Relaxed crystal structures

Pb31GeSe32 (R3m), relaxed in r2SCAN+rVV10:
{"group": "R3m", "cell": {"a": 17.357, "c": 21.299}, "sites": [["Pb", "3a", 0, 0, 0], ["Pb", "9b", 0.0834, 0.9166, 0.1665], ["Pb", "9b", 0.0827, 0.9173, 0.6663], ["Pb", "9b", 0.166, 0.834, 0.8328], ["Pb", "9b", 0.1682, 0.8318, 0.3316], ["Pb", "9b", 0.2495, 0.7505, 0.9987], ["Pb", "9b", 0.2498, 0.7502, 0.5004], ["Pb", "18c", 0.0833, 0.4163, 0.6671], ["Pb", "18c", 0.0853, 0.4182, 0.1674], ["Ge", "3a", 0, 0, 0.4851], ["Se", "3a", 0, 0, 0.2509], ["Se", "3a", 0, 0, 0.7516], ["Se", "9b", 0.0764, 0.9236, 0.4231], ["Se", "9b", 0.0834, 0.9166, 0.9181], ["Se", "9b", 0.1665, 0.8335, 0.5847], ["Se", "9b", 0.1669, 0.8331, 0.0845], ["Se", "9b", 0.2484, 0.7516, 0.2534], ["Se", "9b", 0.2499, 0.7501, 0.7512], ["Se", "18c", 0.0007, 0.2505, 0.2513], ["Se", "18c", 0.0829, 0.4162, 0.4184]]}

Pb31BiSe32 (Pm-3m), relaxed in r2SCAN+rVV10:
{"group": "Pm-3m", "cell": {"a": 12.289}, "sites": [["Pb", "1a", 0, 0, 0], ["Pb", "3c", 0, 0.5, 0.5], ["Pb", "3d", 0.5, 0, 0], ["Pb", "12i", 0, 0.2496, 0.2496], ["Pb", "12j", 0.5, 0.2488, 0.2488], ["Bi", "1b", 0.5, 0.5, 0.5], ["Se", "6e", 0.25, 0, 0], ["Se", "6f", 0.2554, 0.5, 0.5], ["Se", "8g", 0.2501, 0.2501, 0.2501], ["Se", "12h", 0.2505, 0.5, 0]]}

Pb31GeSe32 (R3m), relaxed in LDA:
{"group": "R3m", "cell": {"a": 17.054, "c": 20.904}, "sites": [["Pb", "3a", 0, 0, 0], ["Pb", "9b", 0.0834, 0.9166, 0.1666], ["Pb", "9b", 0.0828, 0.9172, 0.6659], ["Pb", "9b", 0.1662, 0.8338, 0.8328], ["Pb", "9b", 0.1683, 0.8317, 0.3313], ["Pb", "9b", 0.2499, 0.7501, 0.5001], ["Pb", "9b", 0.2498, 0.7502, 0.9994], ["Pb", "18c", 0, 0.2486, 0.5001], ["Pb", "18c", 0.0833, 0.4164, 0.6669], ["Ge", "3a", 0, 0, 0.4898], ["Se", "3a", 0, 0, 0.2511], ["Se", "3a", 0, 0, 0.7513], ["Se", "9b", 0.0774, 0.9226, 0.4225], ["Se", "9b", 0.0833, 0.9167, 0.9178], ["Se", "9b", 0.1668, 0.8332, 0.0844], ["Se", "9b", 0.1666, 0.8334, 0.5845], ["Se", "9b", 0.2498, 0.7502, 0.7511], ["Se", "9b", 0.2505, 0.7495, 0.2505], ["Se", "18c", 0.0007, 0.2505, 0.2511], ["Se", "18c", 0.0832, 0.4164, 0.4177]]}

Pb31SbSe32 (R3m), relaxed in r2SCAN+rVV10:
{"group": "R3m", "cell": {"a": 17.367, "c": 21.282}, "sites": [["Pb", "3a", 0, 0, 0], ["Pb", "9b", 0.0833, 0.9167, 0.1661], ["Pb", "9b", 0.0842, 0.9158, 0.668], ["Pb", "9b", 0.1652, 0.8348, 0.3346], ["Pb", "9b", 0.1671, 0.8329, 0.8337], ["Pb", "9b", 0.2502, 0.7498, 0.5001], ["Pb", "9b", 0.2501, 0.7499, 0.9995], ["Pb", "18c", 0.0002, 0.2497, 0.9995], ["Pb", "18c", 0.0004, 0.251, 0.4991], ["Sb", "3a", 0, 0, 0.5063], ["Se", "3a", 0, 0, 0.2492], ["Se", "3a", 0, 0, 0.7491], ["Se", "9b", 0.0832, 0.9168, 0.916], ["Se", "9b", 0.0838, 0.9162, 0.4154], ["Se", "9b", 0.1667, 0.8333, 0.0825], ["Se", "9b", 0.1666, 0.8334, 0.5825], ["Se", "9b", 0.2499, 0.7501, 0.7493], ["Se", "9b", 0.2555, 0.7445, 0.244], ["Se", "18c", 0.0004, 0.2504, 0.2492], ["Se", "18c", 0.0836, 0.4167, 0.4157]]}

Pb31SnSe32 (Pm-3m), relaxed in r2SCAN+rVV10:
{"group": "Pm-3m", "cell": {"a": 12.285}, "sites": [["Pb", "1a", 0, 0, 0], ["Pb", "3c", 0, 0.5, 0.5], ["Pb", "3d", 0.5, 0, 0], ["Pb", "12i", 0, 0.25, 0.25], ["Pb", "12j", 0.5, 0.2503, 0.2503], ["Sn", "1b", 0.5, 0.5, 0.5], ["Se", "6e", 0.2501, 0, 0], ["Se", "6f", 0.2531, 0.5, 0.5], ["Se", "8g", 0.25, 0.25, 0.25], ["Se", "12h", 0.2502, 0.5, 0]]}

CaPb31Se32 (Pm-3m), relaxed in r2SCAN+rVV10:
{"group": "Pm-3m", "cell": {"a": 12.283}, "sites": [["Ca", "1a", 0, 0, 0], ["Pb", "1b", 0.5, 0.5, 0.5], ["Pb", "3c", 0, 0.5, 0.5], ["Pb", "3d", 0.5, 0, 0], ["Pb", "12i", 0, 0.2495, 0.2495], ["Pb", "12j", 0.5, 0.25, 0.25], ["Se", "6e", 0.2446, 0, 0], ["Se", "6f", 0.2499, 0.5, 0.5], ["Se", "8g", 0.25, 0.25, 0.25], ["Se", "12h", 0.2497, 0.5, 0]]}
